Relaxed surfaces of RuB2 (P63/mmc)

Miller indices refer to the conventional cell with roughly a = 2.9 Å, c = 7.2 Å. A slab's termination, or an adsorbate's site, needn't be the most stable one. Unless it was free, the lattice is the bulk crystal's, which may come from another functional.

A (10-10) slab (20 B and 10 Ru atoms), relaxed in r2SCAN+rVV10:
30
Lattice="2.9072 0 0 0 7.2367 0 0 0 25.33" pbc="T T F"
Ru 1.454 1.809 7.346
B 1.454 4.002 7.34
B 1.454 6.853 7.34
B 0 0.364 7.929
B 0 3.254 7.929
Ru 0 5.427 8.105
B 0 3.986 9.722
B 0 6.869 9.722
Ru 0 1.809 9.75
B 1.454 0.388 10.56
B 1.454 3.23 10.56
Ru 1.454 5.427 10.577
Ru 1.454 1.809 12.238
B 1.454 3.999 12.246
B 1.454 6.856 12.246
B 0 0.381 13.084
B 0 3.238 13.084
Ru 0 5.427 13.092
Ru 0 1.809 14.753
B 0 4.007 14.77
B 0 6.848 14.77
B 1.454 0.367 15.608
B 1.454 3.251 15.608
Ru 1.454 5.427 15.58
Ru 1.454 1.809 17.225
B 1.454 3.982 17.401
B 1.454 6.873 17.401
B 0 0.383 17.99
B 0 3.235 17.99
Ru 0 5.427 17.984

A (10-11) slab (20 B and 10 Ru atoms), relaxed in r2SCAN+rVV10 with the first 11 atoms held:
30
Lattice="2.9072 0 0 1.4536 7.6621 0 0 0 25.9132" pbc="T T F"
B 1.454 1.848 11.028
B 2.907 0.85 11.569
B 1.454 4.544 11.966
Ru 2.907 2.92 12.289
Ru 1.454 6.613 12.686
B 2.907 4.99 13.01
B 2.907 1.021 13.406
B 1.454 0.023 13.947
B 2.907 3.716 14.344
Ru 1.454 2.093 14.667
Ru 2.907 5.786 15.064
B 1.454 6.064 7.333
Ru 2.907 4.604 7.691
Ru 2.907 0.559 8.075
B 2.907 6.674 8.051
B 2.907 2.656 8.601
B 1.454 1.708 9.161
B 2.907 5.365 9.585
Ru 1.454 3.731 9.97
Ru 2.907 7.431 10.335
B 1.454 5.823 10.622
B 1.454 4.147 15.423
B 1.454 0.203 15.772
B 1.454 6.88 16.359
B 1.454 2.841 16.937
Ru 2.907 1.272 16.961
Ru 1.454 4.944 17.381
B 2.907 3.412 17.674
B 1.454 7.069 18.223
B 2.907 6.47 18.387

A (20-21) slab (36 B and 18 Ru atoms), relaxed in r2SCAN+rVV10 with the first 20 atoms held:
54
Lattice="2.9072 0 0 1.4536 14.6907 0 0 0 25.7887" pbc="T T F"
B 2.907 10.495 10.931
B 1.454 6.787 11.137
B 2.907 13.307 11.42
B 1.454 9.599 11.627
Ru 1.454 0.776 11.795
Ru 1.454 11.758 12.002
B 1.454 2.934 12.171
B 1.454 13.916 12.378
B 1.454 5.746 12.66
B 2.907 2.038 12.867
Ru 1.454 7.905 13.036
Ru 2.907 4.197 13.242
B 1.454 10.064 13.411
B 2.907 6.355 13.618
B 1.454 12.876 13.9
B 2.907 9.167 14.107
Ru 2.907 0.344 14.276
Ru 2.907 11.326 14.483
B 2.907 2.503 14.651
B 2.907 13.485 14.858
B 1.454 3.39 7.592
B 2.907 2.848 7.852
B 1.454 6.543 7.866
Ru 1.454 8.757 8.213
Ru 2.907 5.086 8.362
B 2.907 7.228 8.516
B 1.454 10.915 8.58
B 2.907 10.082 9.04
B 1.454 13.721 9.02
Ru 2.907 1.202 9.396
Ru 2.907 12.191 9.571
B 2.907 3.333 9.667
B 2.907 14.366 9.722
B 2.907 6.174 10.168
B 1.454 2.458 10.4
Ru 2.907 8.329 10.587
Ru 1.454 4.623 10.784
B 2.907 5.314 15.147
B 1.454 1.631 15.357
Ru 2.907 7.484 15.461
Ru 1.454 3.78 15.695
B 2.907 9.608 15.948
B 1.454 5.939 16.1
B 2.907 12.444 16.521
B 1.454 8.755 16.631
Ru 2.907 14.61 16.701
Ru 1.454 10.927 16.847
B 1.454 2.026 17.242
B 1.454 13.084 17.234
B 2.907 1.187 17.696
B 1.454 4.877 17.774
Ru 1.454 6.981 17.86
Ru 2.907 3.339 18.07
B 2.907 5.598 18.412

A (21-30) slab (44 B and 22 Ru atoms), relaxed in r2SCAN+rVV10:
66
Lattice="7.2367 0 0 0 7.6917 0 0 0 24.2532" pbc="T T F"
B 3.972 5.987 7.293
B 6.883 5.987 7.293
Ru 1.809 5.986 7.414
B 0.344 4.453 7.583
B 3.275 4.453 7.583
Ru 5.427 4.508 7.698
Ru 1.809 1.054 8.303
B 3.986 1.074 8.27
B 6.869 1.074 8.27
B 0.351 7.18 8.366
B 3.268 7.18 8.366
Ru 5.427 7.171 8.52
Ru 1.809 3.808 9.103
B 3.986 3.825 9.092
B 6.869 3.825 9.092
B 0.38 2.202 9.405
B 3.238 2.202 9.405
Ru 5.427 2.196 9.435
Ru 1.809 6.599 10.088
B 3.99 6.592 10.052
B 6.865 6.592 10.052
B 0.387 4.946 10.366
B 3.231 4.946 10.366
Ru 5.427 4.925 10.415
B 3.997 1.645 11.016
B 6.858 1.645 11.016
Ru 1.809 1.664 11.036
B 0.384 0.001 11.332
B 3.234 0.001 11.332
Ru 5.427 7.68 11.333
Ru 1.809 4.399 11.958
B 3.996 4.394 11.967
B 6.859 4.394 11.967
B 0.378 2.748 12.286
B 3.24 2.748 12.286
Ru 5.427 2.743 12.295
B 4.002 7.141 12.921
B 6.853 7.141 12.921
Ru 1.809 7.154 12.921
B 0.379 5.497 13.237
B 3.239 5.497 13.237
Ru 5.427 5.478 13.217
Ru 1.809 2.217 13.839
B 4.005 2.196 13.888
B 6.85 2.196 13.888
Ru 5.427 0.543 14.165
B 0.372 0.551 14.201
B 3.246 0.551 14.201
Ru 1.809 4.946 14.818
B 3.998 4.94 14.848
B 6.857 4.94 14.848
B 0.368 3.317 15.161
B 3.25 3.317 15.161
Ru 5.427 3.334 15.15
Ru 1.809 7.663 15.733
B 3.969 7.654 15.887
B 6.886 7.654 15.887
B 0.367 6.068 15.983
B 3.251 6.068 15.983
Ru 5.427 6.088 15.951
Ru 1.809 2.635 16.555
B 3.962 2.689 16.67
B 6.893 2.689 16.67
Ru 5.427 1.156 16.84
B 0.353 1.155 16.96
B 3.265 1.155 16.96
